Relaxed structures: Ag(001) on TiN(001) (rock salt structure)

The metal film is strained to fit the substrate, and the learned potential PET-MAD placed it. DFT then relaxed the substrate's upper half and the film's two nearest planes, with the rest of the film rigid.

The substrate's slab alone (36 N and 36 Ti atoms), relaxed in r2SCAN+rVV10:
72
Lattice="8.9629 0 0 0 8.9629 0 0 0 26.4142" pbc="T T F"
N 0 0 5.5
N 2.987 0 5.5
N 5.975 0 5.5
N 0 2.987 5.5
N 2.987 2.987 5.5
N 5.975 2.987 5.5
N 0 5.975 5.5
N 2.987 5.975 5.5
N 5.975 5.975 5.5
Ti 1.494 1.493 5.66
Ti 4.481 1.493 5.66
Ti 7.469 1.493 5.66
Ti 1.494 4.481 5.66
Ti 4.481 4.481 5.66
Ti 7.469 4.481 5.66
Ti 1.494 7.469 5.66
Ti 4.481 7.469 5.66
Ti 7.469 7.469 5.66
Ti 0 0 7.657
Ti 2.988 0 7.657
Ti 5.975 0 7.657
N 1.494 1.494 7.657
N 4.481 1.494 7.657
N 7.469 1.494 7.657
Ti 0 2.988 7.657
Ti 2.988 2.988 7.657
Ti 5.975 2.988 7.657
N 1.494 4.481 7.657
N 4.481 4.481 7.657
N 7.469 4.481 7.657
Ti 0 5.975 7.657
Ti 2.988 5.975 7.657
Ti 5.975 5.975 7.657
N 1.494 7.469 7.657
N 4.481 7.469 7.657
N 7.469 7.469 7.657
Ti 1.494 1.494 9.741
Ti 4.482 1.494 9.741
Ti 7.47 1.494 9.741
Ti 1.494 4.481 9.741
Ti 4.482 4.481 9.741
Ti 7.47 4.481 9.741
Ti 1.494 7.469 9.741
Ti 4.482 7.469 9.741
Ti 7.47 7.469 9.741
N 0.001 0 9.784
N 2.988 0 9.784
N 5.976 0 9.784
N 0.001 2.988 9.784
N 2.988 2.988 9.784
N 5.976 2.988 9.784
N 0.001 5.975 9.784
N 2.988 5.975 9.784
N 5.976 5.975 9.784
Ti 0.001 0 11.765
Ti 2.988 0 11.765
Ti 5.976 0 11.765
Ti 0.001 2.988 11.765
Ti 2.988 2.988 11.765
Ti 5.976 2.988 11.765
Ti 0.001 5.975 11.765
Ti 2.988 5.975 11.765
Ti 5.976 5.975 11.765
N 1.494 1.494 11.921
N 4.482 1.494 11.921
N 7.47 1.494 11.921
N 1.494 4.482 11.921
N 4.482 4.482 11.921
N 7.47 4.482 11.921
N 1.494 7.469 11.921
N 4.482 7.469 11.921
N 7.47 7.469 11.921

The strained film alone (40 Ag atoms), relaxed in r2SCAN+rVV10:
40
Lattice="8.9629 0 0 0 8.9629 0 0 0 26.4142" pbc="T T F"
Ag 5.372 0.204 14.008
Ag 8.061 1.1 14.008
Ag 1.787 1.997 14.008
Ag 4.476 2.893 14.008
Ag 7.165 3.789 14.008
Ag 0.891 4.685 14.008
Ag 3.579 5.582 14.008
Ag 6.268 6.478 14.008
Ag 8.957 7.374 14.008
Ag 2.683 8.271 14.008
Ag 0.892 0.203 16.092
Ag 3.581 1.1 16.092
Ag 6.27 1.996 16.092
Ag 8.959 2.892 16.092
Ag 2.685 3.788 16.092
Ag 5.373 4.685 16.092
Ag 8.062 5.581 16.092
Ag 1.788 6.477 16.092
Ag 4.477 7.374 16.092
Ag 7.166 8.27 16.092
Ag 5.375 0.203 18.227
Ag 8.064 1.1 18.227
Ag 1.79 1.996 18.227
Ag 4.479 2.892 18.227
Ag 7.168 3.788 18.227
Ag 0.894 4.685 18.227
Ag 3.583 5.581 18.227
Ag 6.271 6.477 18.227
Ag 8.96 7.374 18.227
Ag 2.686 8.27 18.227
Ag 0.894 0.203 20.265
Ag 3.583 1.1 20.265
Ag 6.271 1.996 20.265
Ag 8.96 2.892 20.265
Ag 2.686 3.788 20.265
Ag 5.375 4.685 20.265
Ag 8.064 5.581 20.265
Ag 1.79 6.477 20.265
Ag 4.479 7.374 20.265
Ag 7.168 8.27 20.265
